Relaxed structures from a DFT study of these cases:
- Rh (Fm-3m)
- pseudomorphic Rh on Ru(0001)

They can include metastable forms and reference structures, such as a clean host or a free molecule. Learned potentials proposed many of the starting structures, and made any amorphous part.

Whole layers (RhRu8), relaxed in r2SCAN+rVV10 with the first 2 atoms held:
9
Lattice="2.6966 0 0 1.3483 2.3353 0 0 0 36.9" pbc="T T F"
Ru 0 0 2
Ru 2.697 1.557 4.127
Ru 0 0 6.248
Ru 2.697 1.557 8.386
Ru 0 0 10.508
Ru 2.697 1.557 12.649
Ru 0 0 14.776
Ru 2.697 1.557 16.873
Rh 0 0 18.988

Whole layers (RhRu8), relaxed in r2SCAN+rVV10 with the first 2 atoms held:
9
Lattice="2.6966 0 0 1.3483 2.3353 0 0 0 36.9" pbc="T T F"
Ru 0 0 2
Ru 2.697 1.557 4.127
Ru 0 0 6.245
Ru 2.697 1.557 8.386
Ru 0 0 10.506
Ru 2.697 1.557 12.639
Ru 0 0 14.764
Ru 2.697 1.557 16.88
Rh 1.348 0.779 19.021

Whole layers (RhRu8), relaxed in PBEsol with the first 2 atoms held:
9
Lattice="2.6911 0 0 1.3456 2.3306 0 0 0 36.8247" pbc="T T F"
Ru 0 0 1.996
Ru 2.691 1.554 4.118
Ru 0 0 6.235
Ru 2.691 1.554 8.37
Ru 1.346 2.33 10.488
Ru 2.691 1.553 12.623
Ru 1.346 2.33 14.75
Ru 2.691 1.553 16.843
Rh 1.346 2.33 18.949

Whole layers (RhRu8), relaxed in rev-vdW-DF2 with the first 2 atoms held:
9
Lattice="2.7103 0 0 1.3552 2.3472 0 0 0 37.0874" pbc="T T F"
Ru 0 0 2.01
Ru 2.71 1.565 4.148
Ru 0 0 6.279
Ru 2.71 1.565 8.427
Ru 0 0 10.559
Ru 2.71 1.565 12.709
Ru 0 0 14.849
Ru 2.71 1.565 16.955
Rh 0 0 19.081

Whole layers (RhRu8), relaxed in RPBE with the first 2 atoms held:
9
Lattice="2.7344 0 0 1.3672 2.3681 0 0 0 37.4173" pbc="T T F"
Ru 0 0 2.028
Ru 2.734 1.579 4.184
Ru 0 0 6.333
Ru 2.734 1.579 8.5
Ru 0 0 10.65
Ru 2.734 1.579 12.82
Ru 0 0 14.977
Ru 2.734 1.579 17.1
Rh 0 0 19.248

Whole layers (Rh2Ru8, net moment 0.4 μB), relaxed in r2SCAN+rVV10 with the first 2 atoms held:
10
Lattice="2.6966 0 0 1.3483 2.3353 0 0 0 36.9" pbc="T T F"
Ru 0 0 2
Ru 2.697 1.557 4.127
Ru 0 0 6.242
Ru 2.697 1.557 8.383
Ru 0 0 10.509
Ru 2.697 1.557 12.632
Ru 1.348 2.335 14.768
Ru 2.697 1.556 16.871
Rh 1.348 2.334 19.006
Rh 1.348 0.777 21.183

Whole layers (Rh2Ru8, net moment 0.8 μB), relaxed in r2SCAN+rVV10 with the first 2 atoms held:
10
Lattice="2.6966 0 0 1.3483 2.3353 0 0 0 36.9" pbc="T T F"
Ru 0 0 2
Ru 2.697 1.557 4.127
Ru 1.348 2.335 6.244
Ru 2.697 1.556 8.385
Ru 1.348 2.334 10.507
Ru 2.697 1.555 12.634
Ru 1.348 2.333 14.775
Ru 2.697 1.554 16.871
Rh 1.348 2.332 19.005
Rh 2.697 1.554 21.173

Whole layers (Rh2Ru8), relaxed in PBEsol with the first 2 atoms held:
10
Lattice="2.6911 0 0 1.3456 2.3306 0 0 0 36.8247" pbc="T T F"
Ru 0 0 1.996
Ru 2.691 1.554 4.118
Ru 0 0 6.23
Ru 2.691 1.554 8.369
Ru 1.346 2.33 10.492
Ru 2.691 1.553 12.612
Ru 1.346 2.33 14.746
Ru 2.691 1.553 16.846
Rh 1.346 2.329 18.979
Rh 1.345 0.776 21.146

Whole layers (Rh2Ru8), relaxed in rev-vdW-DF2 with the first 2 atoms held:
10
Lattice="2.7103 0 0 1.3552 2.3472 0 0 0 37.0874" pbc="T T F"
Ru 0 0 2.01
Ru 2.71 1.565 4.148
Ru 0 0 6.274
Ru 2.71 1.565 8.426
Ru 0 0 10.563
Ru 2.71 1.565 12.697
Ru 0 0 14.845
Ru 2.71 1.565 16.959
Rh 2.71 0.001 19.107
Rh 1.355 0.783 21.298

Whole layers (Rh2Ru8), relaxed in RPBE with the first 2 atoms held:
10
Lattice="2.7344 0 0 1.3672 2.3681 0 0 0 37.4173" pbc="T T F"
Ru 0 0 2.028
Ru 2.734 1.579 4.184
Ru 0 0 6.328
Ru 2.734 1.579 8.5
Ru 0 0 10.655
Ru 2.734 1.579 12.807
Ru 0 0 14.974
Ru 2.734 1.579 17.104
Rh 0 0 19.274
Rh 1.367 0.789 21.491

Whole layers (Rh3Ru8, net moment 0.7 μB), relaxed in r2SCAN+rVV10 with the first 2 atoms held:
11
Lattice="2.6966 0 0 1.3483 2.3353 0 0 0 36.9" pbc="T T F"
Ru 0 0 2
Ru 2.697 1.557 4.127
Ru 0 0 6.244
Ru 2.697 1.557 8.382
Ru 0 0 10.508
Ru 2.697 1.557 12.64
Ru 0 0 14.765
Ru 2.697 1.557 16.865
Rh 0 0 19.023
Rh 1.348 0.779 21.231
Rh 2.697 1.557 23.368

Whole layers (Rh3Ru8, net moment 1.2 μB), relaxed in r2SCAN+rVV10 with the first 2 atoms held:
11
Lattice="2.6966 0 0 1.3483 2.3353 0 0 0 36.9" pbc="T T F"
Ru 0 0 2
Ru 2.697 1.557 4.127
Ru 2.697 0.002 6.244
Ru 2.697 1.562 8.382
Ru 2.697 0.008 10.508
Ru 2.697 1.567 12.64
Ru 2.697 0.012 14.765
Ru 2.697 1.57 16.867
Rh 2.697 0.014 19.018
Rh 1.348 0.793 21.231
Rh 2.697 0.016 23.386

Whole layers (Rh3Ru8), relaxed in PBEsol with the first 2 atoms held:
11
Lattice="2.6911 0 0 1.3456 2.3306 0 0 0 36.8247" pbc="T T F"
Ru 0 0 1.996
Ru 2.691 1.554 4.118
Ru 0 0 6.232
Ru 2.691 1.554 8.367
Ru 0 0 10.491
Ru 2.691 1.554 12.62
Ru 0 0 14.742
Ru 2.691 1.554 16.84
Rh 0 0 18.995
Rh 1.346 0.777 21.195
Rh 2.691 1.554 23.319

Whole layers (Rh3Ru8), relaxed in rev-vdW-DF2 with the first 2 atoms held:
11
Lattice="2.7103 0 0 1.3552 2.3472 0 0 0 37.0874" pbc="T T F"
Ru 0 0 2.01
Ru 2.71 1.565 4.148
Ru 0 0 6.275
Ru 2.71 1.565 8.424
Ru 0 0 10.562
Ru 2.71 1.565 12.706
Ru 0 0 14.842
Ru 2.71 1.565 16.953
Rh 1.355 2.347 19.125
Rh 1.355 0.782 21.346
Rh 2.71 1.565 23.491

Whole layers (Rh3Ru8), relaxed in RPBE with the first 2 atoms held:
11
Lattice="2.7344 0 0 1.3672 2.3681 0 0 0 37.4173" pbc="T T F"
Ru 0 0 2.028
Ru 2.734 1.579 4.184
Ru 0 0 6.33
Ru 2.734 1.579 8.498
Ru 0 0 10.653
Ru 2.734 1.579 12.816
Ru 0 0 14.97
Ru 2.734 1.579 17.097
Rh 0 0 19.292
Rh 1.367 0.79 21.54
Rh 2.734 1.579 23.712

Whole layers (RhRu8), relaxed in r2SCAN+rVV10 with the first 2 atoms held:
9
Lattice="2.6966 0 0 1.3483 2.3353 0 0 0 36.9" pbc="T T F"
Ru 0 0 2
Ru 2.697 1.557 4.127
Ru 2.697 0.001 6.244
Ru 2.697 1.56 8.379
Ru 2.697 0.004 10.512
Ru 2.697 1.562 12.643
Ru 2.697 0.006 14.738
Rh 2.697 1.563 16.917
Ru 2.697 0.007 19.017

Whole layers (RhRu8), relaxed in r2SCAN+rVV10 with the first 2 atoms held:
9
Lattice="2.6966 0 0 1.3483 2.3353 0 0 0 36.9" pbc="T T F"
Ru 0 0 2
Ru 2.697 1.557 4.127
Ru 1.348 2.333 6.241
Ru 2.697 1.552 8.38
Ru 1.348 2.328 10.515
Ru 2.697 1.547 12.632
Ru 1.348 2.325 14.731
Rh 2.697 1.544 16.931
Ru 1.348 0.765 19.045

Whole layers (RhRu8), relaxed in PBEsol with the first 2 atoms held:
9
Lattice="2.6911 0 0 1.3456 2.3306 0 0 0 36.8247" pbc="T T F"
Ru 0 0 1.996
Ru 2.691 1.554 4.118
Ru 2.691 0.001 6.232
Ru 2.691 1.556 8.364
Ru 2.691 0.003 10.494
Ru 2.691 1.558 12.622
Ru 2.691 0.005 14.717
Rh 2.691 1.559 16.889
Ru 2.691 0.006 18.985

Whole layers (RhRu8), relaxed in rev-vdW-DF2 with the first 2 atoms held:
9
Lattice="2.7103 0 0 1.3552 2.3472 0 0 0 37.0874" pbc="T T F"
Ru 0 0 2.01
Ru 2.71 1.565 4.148
Ru 1.355 2.346 6.275
Ru 2.71 1.562 8.422
Ru 1.355 2.343 10.566
Ru 2.71 1.56 12.707
Ru 1.355 2.341 14.815
Rh 2.71 1.558 17.005
Ru 1.355 2.339 19.12

Whole layers (RhRu8), relaxed in RPBE with the first 2 atoms held:
9
Lattice="2.7344 0 0 1.3672 2.3681 0 0 0 37.4173" pbc="T T F"
Ru 0 0 2.028
Ru 2.734 1.579 4.184
Ru 1.367 2.366 6.33
Ru 2.734 1.574 8.495
Ru 1.367 2.361 10.658
Ru 2.734 1.569 12.818
Ru 1.367 2.357 14.941
Rh 2.734 1.566 17.157
Ru 1.367 2.355 19.291
